Relaxed surfaces of LaNi5 (P6/mmm)

Miller indices refer to the conventional cell with roughly a = 4.9 Å, c = 3.9 Å. A slab's termination, or an adsorbate's site, needn't be the most stable one. Unless it was free, the lattice is the bulk crystal's, which may come from another functional.

A (10-10) slab (3 La and 15 Ni atoms, net moment 2.2 μB), relaxed in LDA with the first 6 atoms held:
18
Lattice="3.865 0 0 0 4.8656 0 0 0 26.8766" pbc="T T F"
Ni 1.932 0 12.034
La 0 2.433 12.034
Ni 0 0 13.438
Ni 1.932 1.216 14.141
Ni 1.932 3.649 14.141
Ni 0 2.433 14.843
La 0 0 7.85
Ni 1.932 2.433 7.92
Ni 0 2.433 9.2
Ni 1.932 1.201 9.913
Ni 1.932 3.665 9.913
Ni 0 0 10.59
La 0 0 16.218
Ni 1.932 2.433 16.265
Ni 0 2.433 17.972
Ni 1.932 1.199 18.29
Ni 1.932 3.667 18.29
Ni 0 0 18.776

A (11-21) slab (10 La and 50 Ni atoms, net moment 8.3 μB), relaxed in LDA:
60
Lattice="8.4275 0 0 0 9.1338 0 0 0 25.9344" pbc="T T F"
Ni 0 8.923 8.147
La 0 2.587 8.71
La 4.214 7.154 8.735
Ni 2.078 0.408 8.927
Ni 6.35 0.408 8.927
Ni 2.133 4.95 8.947
Ni 6.294 4.95 8.947
Ni 1.39 7.237 8.948
Ni 7.037 7.237 8.948
Ni 2.883 2.71 8.989
Ni 5.544 2.71 8.989
Ni 4.214 0.949 9.808
Ni 0 5.518 9.831
Ni 1.36 3.832 10.838
Ni 7.068 3.832 10.838
Ni 2.872 8.394 10.829
Ni 5.555 8.394 10.829
Ni 2.115 1.598 10.922
Ni 6.312 1.598 10.922
Ni 2.099 6.158 10.931
Ni 6.328 6.158 10.931
La 4.214 3.904 10.97
La 0 8.468 10.963
Ni 0 2.236 11.924
Ni 4.214 6.788 11.922
Ni 1.439 0.618 12.961
La 4.214 0.611 12.964
Ni 6.988 0.618 12.961
Ni 2.107 2.9 12.967
Ni 6.321 2.9 12.967
La 0 5.19 12.97
Ni 2.774 5.183 12.974
Ni 5.653 5.183 12.974
Ni 2.107 7.467 12.967
Ni 6.321 7.467 12.967
Ni 4.214 3.565 14.01
Ni 0 8.146 14.013
La 0 1.897 14.964
Ni 2.098 4.203 15.012
Ni 6.329 4.203 15.012
La 4.214 6.467 14.972
Ni 2.115 8.776 15.004
Ni 6.313 8.776 15.004
Ni 2.854 1.969 15.096
Ni 5.574 1.969 15.096
Ni 1.341 6.541 15.106
Ni 7.086 6.541 15.106
Ni 4.214 0.283 16.103
Ni 0 4.852 16.127
Ni 1.33 3.091 16.945
Ni 7.097 3.091 16.945
Ni 2.081 0.851 16.988
Ni 6.347 0.851 16.988
Ni 2.136 5.393 17.008
Ni 6.292 5.393 17.008
Ni 2.823 7.697 16.987
Ni 5.604 7.697 16.987
La 4.214 3.214 17.224
La 0 7.78 17.2
Ni 4.214 6.012 17.787

A (20-21) slab (12 La and 60 Ni atoms, net moment 8.9 μB), relaxed in LDA:
72
Lattice="4.8656 0 0 0 17.6077 0 0 0 26.7392" pbc="T T F"
La 0 17.482 7.965
Ni 2.433 3.949 8.661
Ni 0 12.786 8.661
Ni 2.433 1.604 8.793
Ni 1.203 6.004 8.826
Ni 3.662 6.004 8.826
Ni 0 10.411 8.849
Ni 1.228 14.831 8.84
Ni 3.638 14.831 8.84
Ni 2.433 16.845 9.11
Ni 0 8.019 9.189
La 2.433 12.103 9.498
La 0 3.462 9.624
Ni 2.433 7.614 9.967
Ni 0 16.286 10.277
Ni 1.21 0.702 10.595
Ni 3.655 0.702 10.595
Ni 1.221 9.498 10.604
Ni 3.645 9.498 10.604
Ni 2.433 5.167 10.666
Ni 0 13.91 10.658
Ni 2.433 2.756 10.85
Ni 0 11.555 10.866
La 0 6.811 11.514
La 2.433 15.569 11.56
Ni 0 2.058 12.144
Ni 2.433 10.865 12.112
Ni 1.215 4.075 12.438
Ni 3.651 4.075 12.438
Ni 2.433 8.449 12.401
Ni 1.221 12.874 12.431
Ni 3.645 12.874 12.431
Ni 0 17.299 12.457
Ni 2.433 6.091 12.833
Ni 0 14.929 12.773
La 2.433 1.388 13.379
La 0 10.169 13.36
Ni 0 5.467 13.906
Ni 2.433 14.236 13.967
Ni 0 3.108 14.338
Ni 1.218 7.483 14.301
Ni 3.648 7.483 14.301
Ni 2.433 11.866 14.283
Ni 1.212 16.291 14.308
Ni 3.654 16.291 14.308
Ni 0 0.692 14.627
Ni 2.433 9.499 14.595
La 2.433 4.746 15.225
La 0 13.596 15.179
Ni 2.433 0.003 15.874
Ni 0 8.802 15.889
Ni 1.212 2.06 16.135
Ni 3.654 2.06 16.135
Ni 0 6.39 16.074
Ni 1.223 10.856 16.144
Ni 3.643 10.856 16.144
Ni 2.433 15.255 16.082
Ni 2.433 12.879 16.462
Ni 0 3.943 16.772
La 2.433 8.096 17.115
La 0 17.062 17.241
Ni 2.433 3.538 17.551
Ni 0 12.32 17.629
Ni 2.433 1.146 17.89
Ni 1.229 5.553 17.914
Ni 3.636 5.553 17.914
Ni 0 9.954 17.946
Ni 1.205 14.334 17.9
Ni 3.66 14.334 17.9
Ni 0 7.609 18.079
Ni 2.433 16.379 18.078
La 2.433 11.683 18.774

A (30-31) slab (16 La and 80 Ni atoms, net moment 12 μB), relaxed in LDA:
96
Lattice="9.7312 0 0 2.4328 12.3369 0 0 0 26.2009" pbc="T T F"
Ni 2.432 1.715 8.021
La 4.873 3.472 8.56
La 9.722 3.464 8.561
Ni 3.666 9.733 8.58
Ni 6.066 9.732 8.575
Ni 8.526 9.697 8.565
Ni 10.937 9.699 8.57
Ni 4.866 11.773 8.638
Ni 2.44 7.68 8.694
Ni 7.292 7.673 8.698
Ni 9.731 11.716 8.743
Ni 2.434 5.401 9.191
Ni 7.298 5.388 9.19
Ni 2.399 11.484 9.463
Ni 7.333 11.481 9.461
La 4.866 7.314 9.72
La 9.732 7.305 9.727
Ni 1.193 1.084 9.839
Ni 3.674 1.085 9.836
Ni 6.112 1.101 9.834
Ni 8.484 1.102 9.837
Ni 2.433 3.152 9.82
Ni 7.296 3.126 9.867
Ni 2.433 9.164 10.515
Ni 7.299 9.168 10.508
Ni 7.299 6.824 11.048
Ni 4.874 2.687 11.114
Ni 9.724 2.684 11.119
Ni 1.208 4.74 11.109
Ni 3.658 4.741 11.109
Ni 8.527 4.748 11.105
Ni 6.07 4.751 11.104
Ni 2.434 6.817 11.052
La 4.865 10.913 11.114
La 9.733 10.902 11.139
Ni 4.868 0.339 11.759
Ni 9.729 0.335 11.762
Ni 4.864 6.317 12.431
Ni 9.731 6.317 12.432
Ni 3.653 8.356 12.424
Ni 6.076 8.359 12.417
Ni 8.517 8.358 12.424
Ni 10.947 8.354 12.431
La 2.433 2.176 12.475
La 7.299 2.174 12.484
Ni 2.439 10.406 12.521
Ni 7.292 10.412 12.508
Ni 4.863 4.009 13.1
Ni 9.734 4.01 13.101
La 2.432 5.843 13.726
La 7.298 5.846 13.717
Ni 9.738 9.944 13.693
Ni 4.859 9.95 13.68
Ni 4.865 1.702 13.769
Ni 9.733 1.702 13.769
Ni 3.645 12 13.777
Ni 6.082 12.002 13.77
Ni 8.512 11.998 13.776
Ni 10.954 11.997 13.784
Ni 4.868 7.684 14.439
Ni 9.729 7.68 14.442
Ni 2.432 1.202 15.149
Ni 1.208 3.278 15.092
Ni 3.658 3.279 15.092
Ni 6.07 3.272 15.096
Ni 8.527 3.269 15.097
Ni 4.873 5.335 15.082
Ni 9.723 5.333 15.087
La 2.434 9.443 15.087
La 7.297 9.454 15.062
Ni 7.298 1.195 15.153
Ni 4.866 11.193 15.686
Ni 9.731 11.188 15.693
Ni 7.3 4.893 16.334
Ni 2.433 4.867 16.381
Ni 3.673 6.935 16.362
Ni 6.113 6.918 16.364
Ni 8.485 6.918 16.367
Ni 10.923 6.934 16.365
La 4.865 0.714 16.474
La 9.731 0.705 16.481
Ni 4.9 8.873 16.738
Ni 9.697 8.875 16.74
Ni 2.432 2.618 17.01
Ni 7.298 2.632 17.011
Ni 2.426 0.339 17.506
Ni 7.304 0.347 17.503
Ni 7.298 8.64 17.458
La 9.724 4.548 17.641
La 4.875 4.556 17.639
Ni 2.432 8.583 17.563
Ni 3.633 10.623 17.621
Ni 10.963 10.624 17.626
Ni 6.092 10.657 17.631
Ni 8.503 10.659 17.636
Ni 2.434 6.304 18.179

A (11-20) slab (5 La and 25 Ni atoms, net moment 3.5 μB), relaxed in LDA:
30
Lattice="3.865 0 0 0 8.4275 0 0 0 27.804" pbc="T T F"
Ni 1.932 6.283 8.014
Ni 0 5.509 9.03
La 0 8.41 8.975
Ni 1.932 4.205 9.172
Ni 0 2.921 9.256
Ni 1.932 2.095 10.24
Ni 1.932 6.344 10.277
Ni 1.932 0.008 11.402
Ni 0 1.378 11.377
Ni 0 7.089 11.419
La 0 4.236 11.544
Ni 1.932 2.071 12.681
Ni 1.932 6.349 12.681
Ni 0 2.758 13.902
Ni 1.932 4.209 13.902
Ni 0 5.655 13.902
La 0 8.426 13.902
Ni 1.932 2.071 15.123
Ni 1.932 6.349 15.123
La 0 4.236 16.26
Ni 1.932 0.008 16.402
Ni 0 1.378 16.427
Ni 0 7.089 16.385
Ni 1.932 6.344 17.527
Ni 1.932 2.095 17.564
Ni 0 2.921 18.548
Ni 1.932 4.205 18.632
Ni 0 5.509 18.774
La 0 8.41 18.829
Ni 1.932 6.283 19.79

A (10-11) slab (8 La and 40 Ni atoms, net moment 6.9 μB), relaxed in LDA with the first 20 atoms held:
48
Lattice="6.2139 0 0 2.404 8.9544 0 0 0 27.0331" pbc="T T F"
Ni 0.499 0.212 11.618
Ni 4.808 4.69 11.618
Ni 1.701 2.046 12.567
La 4.808 2.046 12.567
Ni 6.962 4.284 12.567
La 2.903 6.523 12.567
Ni 6.01 6.523 12.567
Ni 5.058 8.761 12.567
Ni 2.903 3.879 13.517
Ni 7.212 8.356 13.517
Ni 0.749 0.319 13.991
Ni 5.058 4.796 13.991
Ni 2.903 1.235 14.466
Ni 7.212 5.712 14.466
Ni 5.058 0.83 15.415
La 0.998 3.069 15.415
Ni 4.105 3.069 15.415
Ni 3.153 5.307 15.415
Ni 2.2 7.546 15.415
La 5.307 7.546 15.415
Ni 2.287 6.261 8.069
Ni 6.392 2.725 8.44
Ni 4.461 7.182 8.41
Ni 2.259 3.79 8.859
Ni 6.678 7.949 8.861
La 2.432 1.037 9.476
Ni 5.456 0.992 9.719
Ni 4.491 3.217 9.74
La 6.583 5.444 9.686
Ni 2.629 7.775 9.747
Ni 3.582 5.481 9.782
Ni 6.724 2.787 10.681
Ni 4.808 7.415 10.666
Ni 2.636 3.748 11.162
Ni 6.952 8.262 11.163
Ni 0.972 0.413 16.366
Ni 5.232 4.878 16.424
Ni 7.465 5.827 16.76
Ni 3.196 1.346 16.857
Ni 5.38 2.325 17.287
Ni 3.399 6.667 17.431
Ni 1.308 1.893 18.135
Ni 4.646 8.551 18.119
Ni 6.627 4.118 18.193
Ni 5.632 6.378 18.19
La 3.411 3.952 18.321
La 7.622 8.661 18.271
Ni 1.627 6.004 18.953

A (21-30) slab (14 La and 70 Ni atoms, net moment 10.8 μB), relaxed in LDA:
84
Lattice="7.73 0 0 0 12.8731 0 0 0 26.7885" pbc="T T F"
Ni 1.961 11.163 8.029
La 0.002 4.489 8.053
Ni 7.728 1.697 8.51
Ni 3.871 1.816 8.68
Ni 1.956 0.509 8.785
Ni 5.779 0.495 8.827
Ni 1.918 6.947 8.755
Ni 5.808 6.916 8.752
Ni 7.718 12.096 8.889
Ni 3.879 12.077 9.013
La 0.017 9.23 9.299
La 3.837 9.171 9.296
Ni 1.868 2.758 9.468
Ni 5.86 2.758 9.458
Ni 3.864 6.307 9.856
Ni 7.728 6.491 9.959
Ni 3.863 3.778 10.096
Ni 1.907 5.067 10.192
Ni 5.82 5.057 10.199
Ni 5.829 11.463 10.186
Ni 1.902 11.488 10.263
Ni 0 3.705 10.579
Ni 5.764 7.348 11.009
Ni 1.963 7.354 11.015
La 7.728 0.911 11.057
La 3.862 0.968 11.135
Ni 3.873 10.95 11.406
Ni 7.723 10.984 11.551
Ni 1.921 9.631 11.748
Ni 5.808 9.628 11.718
Ni 2.015 3.276 11.808
Ni 5.714 3.268 11.801
Ni 3.864 8.312 12.009
Ni 7.729 8.275 11.985
La 3.864 5.531 12.584
Ni 1.974 11.919 12.605
Ni 5.755 11.91 12.587
La 0 5.552 12.664
Ni 0 2.811 13.035
Ni 3.863 2.83 13.232
Ni 1.931 1.382 13.399
Ni 5.796 1.377 13.39
Ni 1.932 7.815 13.397
Ni 5.797 7.817 13.391
Ni 7.728 12.802 13.557
Ni 3.865 12.821 13.753
La 3.865 10.079 14.124
Ni 1.89 3.721 14.202
Ni 5.839 3.713 14.184
La -0.001 10.101 14.205
Ni -0.001 7.319 14.779
Ni 3.864 7.357 14.804
Ni 5.786 6 15.041
Ni 1.849 12.364 14.988
Ni 5.88 12.355 14.98
Ni 1.943 6.004 15.07
Ni 3.858 4.648 15.237
Ni 0.008 4.682 15.382
La 3.863 1.848 15.732
La 7.727 1.79 15.653
Ni 1.899 8.284 15.779
Ni 5.828 8.278 15.774
Ni 3.865 11.926 16.209
Ni 5.767 4.144 16.525
Ni 1.964 4.169 16.602
Ni 1.955 10.575 16.589
Ni 5.772 10.565 16.597
Ni 7.728 11.854 16.693
Ni 3.863 9.141 16.83
Ni 7.729 9.324 16.933
Ni 1.995 0 17.33
Ni 5.733 0 17.321
La 3.882 6.402 17.489
La 7.702 6.46 17.492
Ni 0.014 3.554 17.775
Ni 3.853 3.536 17.9
Ni 5.821 2.25 18.004
Ni 1.914 2.264 17.962
Ni 1.943 8.716 18.036
Ni 5.783 8.685 18.034
Ni 0.006 0.943 18.109
Ni 3.863 1.062 18.278
La 3.867 11.143 18.736
Ni 5.826 4.469 18.759

A (21-31) slab (14 La and 70 Ni atoms, net moment 12.9 μB), relaxed in LDA:
84
Lattice="6.2139 0 0 -0.4077 17.3203 0 0 0 25.9476" pbc="T T F"
Ni 1.578 16.947 7.986
Ni -0.357 15.751 8.312
Ni 2.884 7.139 8.356
La 4.777 5.08 8.526
La 1.547 13.836 8.487
Ni 0.142 0.873 8.705
Ni 1.626 5.22 8.666
Ni 3.057 9.507 8.724
Ni 4.548 13.886 8.656
Ni 0.513 3.159 9.122
Ni 3.424 11.81 9.135
Ni 2.316 1.404 9.448
Ni 4.549 2.221 9.379
Ni 1.24 10.882 9.374
Ni 5.17 10.049 9.569
La 0.914 7.997 9.914
La 3.848 16.652 9.942
Ni 2.661 3.608 10.023
Ni 5.591 12.281 10.002
Ni 4.129 7.948 10.072
Ni 0.818 16.608 10.112
Ni 2.911 5.944 10.488
Ni 5.833 14.592 10.495
Ni 0.735 4.913 10.771
Ni 3.655 13.579 10.767
Ni 4.808 3.939 10.979
Ni 1.515 12.614 10.952
Ni 3.578 1.918 11.517
Ni 5.07 6.247 11.463
Ni 0.283 10.596 11.512
Ni 1.769 14.904 11.477
La 0.488 1.906 11.553
La 3.38 10.578 11.552
Ni 5.341 8.574 11.969
Ni 2.024 17.222 12.015
Ni 3.158 7.568 12.224
Ni -0.156 16.23 12.24
Ni 1.021 6.58 12.418
Ni 3.928 15.232 12.431
Ni 4.558 0.229 12.983
La 2.903 4.56 12.974
Ni 6.01 4.56 12.974
Ni 1.248 8.891 12.965
Ni 2.699 13.22 12.974
La 5.806 13.22 12.974
Ni 4.785 2.539 13.53
Ni 1.47 11.207 13.517
Ni 2.648 1.552 13.724
Ni 5.554 10.21 13.707
Ni 3.375 9.218 13.933
Ni 0.465 0.546 13.979
Ni 2.228 7.202 14.431
La 5.318 7.213 14.394
Ni 5.116 15.843 14.435
La 2.019 15.861 14.396
Ni 0.736 2.873 14.485
Ni 3.63 11.536 14.471
Ni 0.998 5.18 14.969
Ni 3.883 13.826 14.996
Ni 5.071 4.206 15.176
Ni 1.743 12.861 15.181
Ni 2.895 3.175 15.46
Ni 5.779 11.847 15.453
Ni 4.58 9.831 15.835
Ni 1.677 1.171 15.875
Ni 3.145 5.512 15.924
Ni -0.192 14.159 15.946
La 4.892 1.123 16.034
La 1.551 9.788 16.005
Ni 0.228 16.39 16.378
Ni 3.49 7.715 16.5
Ni 1.257 6.898 16.569
Ni 4.158 15.558 16.574
Ni 5.293 5.961 16.825
Ni 1.974 14.63 16.813
Ni 5.664 8.246 17.243
Ni 2.341 16.932 17.223
Ni 4.18 3.899 17.282
Ni 0.85 12.553 17.292
La 1.029 4.039 17.421
La 3.851 12.603 17.461
Ni 2.922 1.981 17.592
Ni 5.756 10.689 17.636
Ni 3.82 9.493 17.962

A (10-10) slab (12 La and 60 Ni atoms, net moment 5 μB), relaxed in LDA:
72
Lattice="6.2139 0 0 2.8117 12.1055 0 0 0 28.2812" pbc="T T F"
Ni 3.229 0.11 7.992
Ni 6.803 2.917 7.986
La 3.802 3.116 7.998
La 2.827 12.015 8.008
Ni 1.912 1.518 9.249
Ni 5.85 4.6 9.284
Ni 6.98 10.529 9.293
Ni 3.31 7.568 9.505
Ni 1.715 3.781 9.905
Ni 3.655 5.27 9.938
Ni 5.483 6.785 9.94
Ni 7.352 8.347 9.945
Ni 2.962 9.865 9.939
Ni 4.905 11.358 9.911
Ni 4.072 0.748 10.007
Ni 5.958 2.274 9.998
Ni 5.141 9.06 10.239
Ni 1.478 6.074 10.266
Ni 0.004 0.014 10.701
Ni 3.807 3.012 10.682
Ni 2.594 4.596 12.009
La 5.761 4.588 12.023
La 3.315 7.567 12.045
Ni 6.41 7.57 11.993
Ni 4.034 10.522 12.007
La 7.069 10.539 12.039
La 1.909 1.518 12.102
Ni 5.015 1.524 12.074
Ni 3.822 3.057 13.416
Ni 9.017 12.072 13.381
Ni 7.615 6.064 13.455
Ni 5.218 9.07 13.483
Ni 4.059 0.757 14.141
Ni 1.666 3.798 14.141
Ni 3.56 5.306 14.143
Ni 5.465 6.809 14.141
Ni 7.37 8.313 14.138
Ni 3.051 9.821 14.14
Ni 4.956 11.348 14.128
Ni 5.974 2.271 14.153
Ni 5.712 4.549 14.798
Ni 3.315 7.555 14.826
Ni 1.914 1.547 14.9
Ni 7.109 10.562 14.865
La 3.862 3.079 16.242
La 7.616 6.052 16.236
Ni 5.916 12.095 16.207
La 9.022 12.101 16.179
Ni 6.897 3.096 16.274
Ni 4.52 6.049 16.288
Ni 2.123 9.022 16.272
La 5.169 9.031 16.258
Ni 1.901 1.499 17.58
Ni 7.123 10.607 17.599
Ni 5.789 4.559 18.043
Ni 3.238 7.545 18.015
Ni 4.047 0.765 18.274
Ni 1.755 3.753 18.342
Ni 3.579 5.272 18.336
Ni 5.448 6.834 18.341
Ni 7.275 8.348 18.343
Ni 4.973 11.345 18.283
Ni 6.025 2.261 18.37
Ni 3.002 9.838 18.376
Ni 1.406 6.051 18.776
Ni 3.95 3.089 18.988
Ni 5.081 9.019 18.997
Ni 9.018 12.101 19.032
Ni 4.89 1.404 20.289
La 1.89 1.604 20.273
La 7.129 10.503 20.283
Ni 4.127 10.702 20.295
